Relaxed structures: amorphous Fe59P22B13Y6

A learned potential made each cell by melting and quenching, and DFT then relaxed it at 0 K.

A cell of the glass, with its volume free (B13Fe58P21Y6), relaxed in r2SCAN:
98
Lattice="10.5819 0 0 0 10.5819 0 0 0 10.5819" pbc="T T T"
P 2.672 7.321 -0.001
Fe 4.829 9.516 0.141
Fe 7.318 9.785 0.094
P 6.296 7.632 0.45
P 2.833 3.25 0.637
Fe 4.371 1.564 0.783
B 9.278 9.994 0.755
P 2.855 10.411 0.838
Fe 0.588 2.991 0.923
P 9.9 6.752 0.883
Fe 0.525 8.687 1.228
B 6.02 0.395 1.281
Fe 0.069 0.758 1.645
Fe 4.278 7.453 1.595
Fe 8.299 8.174 1.623
Y 6.568 3.366 1.873
Fe 7.992 0.653 2.021
B 9.451 2.397 2.036
Fe 9.463 4.609 1.966
Y 1.824 5.514 2.027
Fe 2.43 1.608 2.263
Fe 6.123 9.114 2.446
Fe 6.485 6.596 2.63
Fe 3.777 9.754 2.669
P 4.529 5.336 2.762
P 2.175 8.221 2.774
P 9.631 9.582 2.813
Fe 10.256 7.368 3.096
Fe 0.639 2.909 3.248
Fe 5.663 1.08 3.275
Fe 1.261 10.281 3.6
Fe 9.701 1.054 3.825
Fe 3.759 3.147 3.827
Fe 8.791 3.176 3.897
P 7.744 5.076 3.898
B 7.567 1.512 4.016
Fe 4.05 7.53 4.03
P 3.471 0.712 4.112
Fe 7.682 9.97 4.114
Fe 10.314 5.172 4.213
Fe 8.219 7.252 4.361
Fe 1.424 7.307 4.638
B 1.646 4.044 4.662
P 6.214 8.027 4.673
Fe 3.367 5.228 4.812
Fe 5.137 9.914 4.89
Fe 1.859 1.817 5.042
Fe 10.011 9.098 5.025
Fe 6.61 3.103 5.091
Fe 5.901 5.659 5.254
B 6.542 0.839 5.413
B 10.098 6.964 5.362
Fe 4.644 1.771 5.697
Fe 10.505 3.149 5.737
P 0.155 0.567 5.768
Fe 8.591 1.223 5.939
B 4.767 3.87 5.911
P 3.032 7.037 6.052
Fe 8.756 5.402 6.197
Fe 1.043 5.498 6.213
B 8.87 7.792 6.272
Fe 7.356 9.312 6.366
Fe 2.593 3.624 6.506
Y 2.339 9.663 6.489
Fe 4.926 8.005 6.607
P 8.689 3.277 7.186
Fe 4.082 5.384 7.192
P 3.062 1.558 7.271
Fe 6.57 4.352 7.305
Fe 6.866 1.859 7.396
Fe 9.73 9.81 7.382
Fe 5.327 10.577 7.363
Fe 10.31 7.083 7.547
Fe 0.821 1.599 7.699
P 6.009 6.427 7.721
B 8.404 8.077 7.854
Fe 4.784 2.831 8.06
Fe 0.061 4.087 8.097
Fe 2.584 7.37 8.208
P 2.046 5.222 8.352
B 0.777 8.586 8.391
P 7.618 10.397 8.431
P 4.175 8.949 8.607
Fe 6.51 8.372 8.747
B 0.517 10.341 8.817
Fe 2.478 3.106 8.945
Fe 3.689 0.579 9.15
P 6.562 3.392 9.548
Y 8.098 5.906 9.499
Fe 9.532 8.774 9.576
Y 9.117 1.792 9.735
Fe 0.694 6.714 9.721
Fe 6.104 1.129 9.804
Fe 2.037 9.256 9.795
Y 4.534 5.273 10.099
Fe 1.578 1.237 10.194
P 10.381 4.655 10.348
B 0.181 10.265 10.48

A cell of the glass, with its volume free (B13Fe60P23Y6), relaxed in r2SCAN:
102
Lattice="10.8357 0 0 0 10.8357 0 0 0 10.8357" pbc="T T T"
Fe 9.419 3.252 0.131
B 1.783 2.03 0.212
P 7.16 3.647 0.301
P 0.008 5.074 0.288
Fe 2.56 4.019 0.389
Y 8.169 6.243 0.353
Fe 2.303 0.048 0.45
P 9.155 0.877 0.451
Fe 9.792 9.427 0.504
Fe 6.023 8.584 0.612
P 1.013 9.038 1.11
Fe 7.293 1.74 1.409
Fe 0.598 3.243 1.466
Fe 0.37 0.851 1.672
P 4.268 7.575 1.797
P 8.165 8.598 1.769
P 6.454 10.603 1.931
B 3.622 0.241 2.125
Fe 2.847 2.107 2.054
Y 5.189 4.552 2.167
Fe 8.701 10.738 2.415
Fe 2.629 9.412 2.468
Fe 9.398 2.526 2.568
Fe 6.429 7.363 2.74
P 2.268 4.258 2.83
Fe 5.164 1.397 2.862
Fe 4.886 9.51 3.008
P 7.718 5.481 3.102
Y 10.392 5.075 3.53
Y 10.502 8.833 3.721
P 10.104 0.877 3.895
Fe 7.65 1.469 3.947
Fe 1.071 2.411 3.95
Fe 7.49 9.333 3.871
Y 2.965 6.825 4.163
Fe 3.383 0.571 4.31
Fe 3.586 3.172 4.45
P 2.161 9.594 4.595
P 5.726 2.35 4.771
P 5.678 8.181 4.756
Fe 5.929 10.73 4.944
Fe 7.491 4.037 5.002
P 5.133 5.161 5.012
Fe 7.441 6.66 5.149
Fe 9.645 2.744 5.43
B 2.307 1.854 5.544
Fe 8.766 10.813 5.547
Fe 0.647 0.401 5.554
P 0.381 6.723 5.603
P 8.416 8.589 5.864
Fe 4.088 9.304 5.862
B 4.383 0.499 6.221
B 2.73 3.426 6.381
Fe 1.423 8.627 6.379
Fe 9.266 5.399 6.468
Fe 6.95 1.445 6.597
Fe 3.585 5.264 6.562
Fe 1.069 4.729 6.713
B 2.125 6.635 6.723
Fe 5.199 3.354 6.766
Fe 6.332 5.574 6.976
Fe 2.517 10.812 7.02
B 3.212 1.924 7.055
Fe 1.012 2.321 7.149
Fe 5.806 8.12 7.142
B 5.674 10.466 7.109
Fe 10.09 9.323 7.163
B 10.194 3.604 7.338
Fe 9.447 1.376 7.437
Fe 8.033 3.458 7.494
Fe 7.656 9.98 7.711
Fe 8.309 7.462 7.788
P 0.48 0.222 7.938
Fe 0.526 7.148 8.039
Fe 3.164 8.198 7.952
Fe 4.614 1.073 8.064
B 4.625 5.095 8.203
B 6.192 2.369 8.379
Fe 3.427 3.408 8.464
P 7.903 5.446 8.584
B 6.461 0.621 8.652
Fe 2.39 5.575 8.703
B 9.739 2.969 8.891
Fe 10.108 5.133 8.89
Fe 5.394 9.697 9.05
Fe 2.261 1.429 9.121
Fe 6.176 4.182 9.188
Fe 4.799 6.966 9.169
P 3.36 10.394 9.228
Fe 9.438 10.501 9.25
P 6.834 8.075 9.33
P 9.75 8.231 9.316
Fe 1.002 3.578 9.413
Fe 1.168 9.409 9.351
Fe 7.917 1.901 9.513
P 2.268 7.353 9.945
Fe 0.01 1.446 9.977
P 4.291 4.836 10.185
Fe 7.286 10.456 10.451
Y 4.851 1.73 10.718
Fe 0.26 7.239 10.75
Fe 3.678 8.806 10.823

A cell of the glass, with its volume free (B13Fe58P21Y6), relaxed in r2SCAN:
98
Lattice="10.6187 0 0 0 10.6187 0 0 0 10.6187" pbc="T T T"
P 6.589 4.676 0.009
P 2.222 5.07 0.05
Y 10.393 0.222 0.129
P 2.283 9.14 0.14
Fe 4.366 4.329 0.242
Fe 7.166 9.259 0.232
Fe 7.333 6.947 0.388
P 9.701 6.827 0.694
P 10.202 2.942 0.901
P 4.284 2.175 0.973
Fe 5.673 0.355 1.132
Fe 0.216 5.051 1.109
Fe 4.34 8.648 1.318
Fe 3.232 0.2 1.446
Fe 8.231 4.883 1.455
Fe 5.322 6.297 1.511
Fe 7.907 0.408 2.03
Fe 8.862 8.57 1.984
Y 2.025 3.082 2.104
Fe 5.981 3.578 2.109
P 8.098 2.723 2.248
Y 2.198 6.888 2.218
Fe 6.393 8.565 2.623
Fe 1.443 9.802 2.598
P 7.591 6.655 2.829
Fe 9.835 6.384 2.937
P 9.916 10.496 2.871
Fe 9.871 3.67 3.116
Fe 4.775 1.698 3.18
B 4.675 7.457 3.222
B 0.799 4.995 3.39
P 6.124 10.607 3.48
P 2.722 0.91 3.598
Fe 4.492 5.058 3.574
Fe 3.778 9.412 3.654
Fe 10.299 8.551 4.003
Fe 7.696 4.635 4.11
B 2.4 4.907 4.134
Fe 8.176 9.922 4.321
P 5.727 3.198 4.549
B 9.955 5.127 4.525
Fe 6.168 6.63 4.624
P 1.834 8.481 4.552
Fe 3.185 2.92 4.724
Fe 1.019 6.359 4.929
Fe 3.556 6.977 4.902
Fe 8.728 6.982 5.047
B 9.358 3.567 5.127
Fe 5.709 8.944 5.094
Y 0.733 0.475 5.38
Fe 0.879 3.842 5.388
Fe 3.973 0.6 5.526
Fe 6.285 1.032 5.532
P 8.512 0.947 5.86
B 9.321 9.002 5.852
Fe 7.447 3.228 6.099
Fe 2.966 5.067 6.205
B 7.018 7.731 6.309
Fe 0.47 8.114 6.396
Fe 3.027 9.064 6.482
Fe 4.727 3.033 6.564
Fe 9.605 5.147 6.566
Fe 9.818 2.391 6.789
B 1.016 5.574 6.784
Fe 7.527 9.709 6.82
Fe 4.998 7.309 6.858
P 2.537 2.982 6.987
P 5.103 5.103 7.047
Fe 7.259 5.788 6.96
P 5.08 9.883 7.06
Fe 8.883 7.582 7.408
Fe 2.272 6.985 7.749
Fe 9.792 9.842 7.807
P 5.801 1.824 7.872
B 0.047 6.365 7.977
Fe 8.003 1.384 8.114
P 8.586 3.744 8.103
P 0.599 0.956 8.2
B 0.102 8.051 8.425
Fe 6.387 3.923 8.466
Fe 1.619 9.421 8.493
Fe 3.469 4.752 8.636
Fe 6.797 8.075 8.561
Fe 4.177 8.68 8.778
Y 0.602 3.78 8.872
Fe 6.058 10.559 8.897
B 8.053 9.949 8.995
Y 3.341 1.081 9.082
Fe 8.695 5.799 9.197
Fe 5.574 6.118 9.235
Fe 9.169 8.308 9.764
Fe 0.852 6.865 9.898
Fe 3.393 6.925 10.074
Fe 5.975 2.345 10.164
Fe 8.294 3.044 10.334
B 5.113 9.624 10.333
P 7.645 0.832 10.403
B 5.463 7.835 10.369

A cell of the glass, with its volume free (B13Fe60P23Y6), relaxed in r2SCAN:
102
Lattice="10.8026 0 0 0 10.8026 0 0 0 10.8026" pbc="T T T"
Fe 4.463 2.971 0.006
Fe 8.871 7.586 0.159
B 5.395 7.586 0.439
P 10.471 4.111 0.523
Fe 3.159 7.301 0.82
P 9.045 9.736 0.789
Fe 0.472 7.867 0.891
Fe 6.49 0.15 1.086
Fe 4.44 9.467 1.162
Fe 2.88 4.476 1.428
Fe 6.987 8.633 1.45
Fe 0.312 10.438 1.521
P 5.376 4.312 1.625
Fe 6.79 2.621 1.7
Fe 10.316 5.892 1.956
P 8.166 6.646 1.97
Y 3.506 1.33 2.11
P 1.272 3.049 2.295
Fe 2.168 8.918 2.328
Fe 9.795 3.52 2.517
Fe 4.952 7.619 2.532
Fe 9.395 8.43 2.616
Fe 8.512 0.196 2.704
P 3.217 6.182 2.85
Fe 7.604 4.679 2.896
P 6.207 1.13 3.197
Fe 0.118 1.362 3.31
P 0.49 7.492 3.334
Fe 6.158 9.737 3.52
Fe 5.414 5.449 3.564
Fe 8.198 2.346 3.816
Fe 7.149 7.418 3.769
P 1.873 10.714 3.801
Fe 3.798 9.34 4.029
Fe 10.655 9.776 4.244
P 8.375 9.393 4.336
Fe 5.791 3.03 4.428
B 9.404 0.728 4.608
P 9.374 4.317 4.573
Y 1.347 4.771 4.585
B 5.377 8.052 4.659
Fe 3.789 6.781 4.864
Fe 1.83 8.353 5.002
Fe 7.234 0.577 5.234
Fe 7.306 4.456 5.509
P 5.173 10.256 5.591
Fe 0.626 1.074 5.718
P 4.889 4.832 5.663
Y 9.603 7.286 5.729
Fe 6.282 6.651 5.891
Fe 9.278 2.284 6.025
Fe 6.981 8.941 6.022
Fe 2.828 10.556 5.974
P 2.65 2.255 6.299
Fe 9.267 10.338 6.336
P 6.633 2.325 6.493
P 2.384 6.692 6.554
P 0.618 9.691 6.63
Fe 9.726 4.552 6.831
Fe 4.505 8.18 6.783
Fe 4.557 1.165 7.056
Fe 3.177 4.495 7.145
Fe 0.815 3.041 7.422
P 7.79 5.776 7.414
Fe 0.736 5.808 7.842
Fe 2.151 8.552 7.77
B 8.007 9.557 7.799
Fe 8.005 0.861 7.953
Fe 10.484 1.017 8.017
Fe 7.729 3.572 7.956
Fe 5.358 5.93 7.997
B 9.478 2.733 8.093
Fe 5.949 10.141 8.075
Fe 1.971 0.541 8.176
Fe 7.028 7.782 8.25
P 3.734 10.004 8.161
Fe 3.143 2.585 8.658
Fe 5.996 2.162 8.755
Fe 3.031 6.215 8.765
P 4.882 4.03 8.886
B 1.713 4.247 8.884
Y 10.366 9.203 9.094
Fe 10.333 4.215 9.169
P 10.082 6.416 9.622
Fe 4.272 8.344 9.569
B 5.77 6.895 9.705
B 6.632 0.482 9.757
P 1.839 7.784 9.838
Fe 7.749 9.684 9.814
Fe 4.481 0.385 9.977
B 3.006 4.35 10.047
P 0.776 0.783 10.251
B 2.706 1.314 10.272
B 6.962 7.908 10.332
B 5.878 9.556 10.398
Y 7.504 5.006 10.475
Fe 1.34 5.61 10.597
Fe 4.547 5.628 10.642
Fe 2.365 9.899 10.641
Y 8.974 1.719 10.69
B 6.146 1.802 10.745
Fe 1.57 2.977 10.691
